Relaxed structures: Ca3SiO4Br2

Films of Ca3SiO4Br2 were cut with (010) or (110) faces. Each has the bulk's composition, and bare surfaces. The in-plane lattice was held at the bulk's, and all atoms relaxed.

Ca3SiO4Br2 (P-1), relaxed in PBEsol (Quantum ESPRESSO):
{"group": "P-1", "cell": {"a": 5.938, "b": 7.519, "c": 8.345, "alpha": 102.98, "beta": 104.54, "gamma": 90.05}, "sites": [["Br", "2i", 0.2061, 0.6016, 0.3968], ["Br", "2i", 0.2128, 0.0976, 0.4005], ["Ca", "2i", 0.1253, 0.2597, 0.0315], ["Ca", "2i", 0.3134, 0.9227, 0.6981], ["Ca", "2i", 0.3174, 0.4251, 0.6969], ["O", "2i", 0.2103, 0.9165, 0.964], ["O", "2i", 0.2126, 0.5636, 0.9656], ["O", "2i", 0.4009, 0.2105, 0.8435], ["O", "2i", 0.4911, 0.705, 0.8207], ["Si", "2i", 0.3764, 0.7462, 0.9869]]}

The (010) surface of Ca3SiO4Br2 (P-1), 14.6 Å film, relaxed in r2SCAN (VASP):
40
Lattice="8.41 -0.0222 0 -1.5161 5.7824 0 0 0 26.4982" pbc="T T F"
Br 3.955 4.235 6.21
Ca 5.596 1.454 6.512
O 7.797 1.061 6.735
O 0.476 3.586 7.463
Si -0.387 2.273 7.824
O 6.475 2.829 8.072
Ca -1.219 5.153 8.133
Br 3.545 1.086 8.594
Ca 2.225 3.809 8.746
O 0.06 1.544 9.224
Ca 6.311 2.125 10.205
O -0.274 4.802 10.196
Br 4.746 4.833 10.158
O 1.816 3.299 10.966
Ca 1.236 1.071 11.428
Si 0.351 3.938 11.404
O -0.612 2.667 11.807
Br 4.537 1.629 12.564
Ca 3.033 4.377 12.562
O 0.679 4.949 12.643
O 1.209 1.717 13.855
Ca 7.265 2.266 13.936
Br 5.761 5.014 13.934
O 2.5 3.999 14.691
Si 1.537 2.727 15.094
Ca 0.652 5.594 15.07
O 0.072 3.366 15.532
Br 5.552 1.811 16.341
O 2.162 1.864 16.302
Ca 3.987 4.519 16.293
O 1.828 5.122 17.275
Ca -0.337 2.856 17.752
Br 6.753 5.558 17.904
Ca 3.107 1.512 18.365
O 3.823 3.815 18.426
Si 2.276 4.393 18.674
O 1.412 3.079 19.035
O 2.502 5.582 19.763
Ca 4.702 5.189 19.986
Br 6.343 2.408 20.288

The (010) surface of Ca3SiO4Br2 (P-1), 14.6 Å film, relaxed in PBEsol (Quantum ESPRESSO):
40
Lattice="8.3453 -0.0012 0 -1.4901 5.7477 0 0 0 26.4982" pbc="T T F"
Br 3.922 4.247 6.318
Ca 5.55 1.464 6.605
O 7.725 1.067 6.788
O 0.48 3.583 7.517
Si -0.381 2.26 7.881
O 6.41 2.839 8.135
Ca -1.226 5.115 8.185
Br 3.535 1.121 8.67
Ca 2.2 3.838 8.799
O 0.056 1.518 9.283
Ca 6.261 2.108 10.241
O -0.234 4.801 10.201
Br 4.723 4.82 10.195
O 1.834 3.274 10.991
Ca 1.24 1.076 11.436
Si 0.364 3.924 11.422
O -0.613 2.656 11.821
Br 4.516 1.635 12.587
Ca 3.022 4.372 12.569
O 0.7 4.944 12.658
O 1.19 1.691 13.84
Ca 7.214 2.261 13.929
Br 5.72 4.998 13.912
O 2.503 3.979 14.678
Si 1.526 2.711 15.076
Ca 0.65 5.559 15.062
O 0.056 3.361 15.507
O 2.124 1.834 16.297
Br 5.512 1.813 16.303
Ca 3.975 4.526 16.257
O 1.834 5.116 17.215
Ca -0.31 2.797 17.699
Br 6.7 5.512 17.829
Ca 3.117 1.52 18.313
O 3.825 3.794 18.363
Si 2.271 4.374 18.617
O 1.411 3.052 18.981
O 2.51 5.567 19.71
Ca 4.685 5.17 19.893
Br 6.313 2.387 20.181

The (110) surface of Ca3SiO4Br2 (P-1), 8.8 Å film, relaxed in r2SCAN (VASP):
40
Lattice="9.6782 0.0099 0 -0.168 8.4084 0 0 0 20.799" pbc="T T F"
Br 3.022 5.055 5.654
O 0.199 2.479 6.679
Ca 3.848 2.55 6.772
O 6.117 2.168 6.893
Ca 8.047 3.589 6.903
Br 6.468 6.038 7.135
O 0.043 8.208 7.157
Ca 1.937 7.139 7.265
Si 0.698 1.302 7.62
O 2.36 1.124 7.69
Si 6.119 2.053 8.519
Ca 8.235 7.786 8.712
Br 0.327 5.226 8.786
O 4.6 2.598 8.951
O 7.169 3.233 9.028
O 6.562 0.64 9.17
O 0.203 1.448 9.206
Ca 5.498 4.65 9.633
Br 3.624 6.88 9.631
Ca 2.448 1.858 10.129
Ca 8.732 2.891 10.67
Ca 5.683 0.099 11.166
Br 7.388 6.277 11.168
O 1.3 3.291 11.593
O 4.619 4.109 11.629
O 4.012 1.516 11.771
O 6.58 2.151 11.847
Br 1.008 7.921 12.013
Ca 2.778 5.371 12.087
Si 5.062 2.696 12.28
O 8.82 3.625 13.109
Si 0.804 3.437 13.179
Ca 9.076 6.019 13.534
O 1.292 4.94 13.642
Br 4.544 7.119 13.664
Ca 3.133 1.16 13.896
O 5.064 2.581 13.906
Ca 7.333 2.199 14.027
O 1.303 2.26 14.12
Br 7.991 8.102 15.145

The (110) surface of Ca3SiO4Br2 (P-1), 8.8 Å film, relaxed in PBEsol (Quantum ESPRESSO):
40
Lattice="9.5857 0.0009 0 -0.1742 8.3434 0 0 0 20.799" pbc="T T F"
Br 2.978 5.053 5.686
O 0.171 2.502 6.709
Ca 3.791 2.578 6.812
O 6.03 2.18 6.9
Ca 7.942 3.584 6.936
Br 6.364 5.995 7.171
O 0.013 8.149 7.165
Ca 1.898 7.106 7.289
Si 0.676 1.311 7.64
O 2.344 1.126 7.704
Si 6.041 2.042 8.531
Ca 8.138 7.719 8.715
Br 0.295 5.215 8.785
O 4.523 2.602 8.972
O 7.101 3.221 9.044
O 6.479 0.614 9.167
O 0.19 1.435 9.238
Ca 5.44 4.62 9.646
Br 3.564 6.815 9.642
Ca 2.42 1.832 10.133
Ca 8.649 2.87 10.666
Ca 5.63 0.082 11.153
Br 7.332 6.23 11.157
O 1.293 3.266 11.561
O 4.59 4.088 11.632
O 3.969 1.481 11.755
O 6.546 2.1 11.827
Br 1.014 7.83 12.014
Ca 2.757 5.326 12.084
Si 5.029 2.66 12.268
O 8.726 3.576 13.095
Si 0.808 3.39 13.159
Ca 8.997 5.939 13.51
O 1.296 4.896 13.634
Br 4.531 7.05 13.628
Ca 3.128 1.118 13.863
O 5.04 2.522 13.899
Ca 7.279 2.124 13.987
O 1.312 2.199 14.09
Br 7.918 7.992 15.113
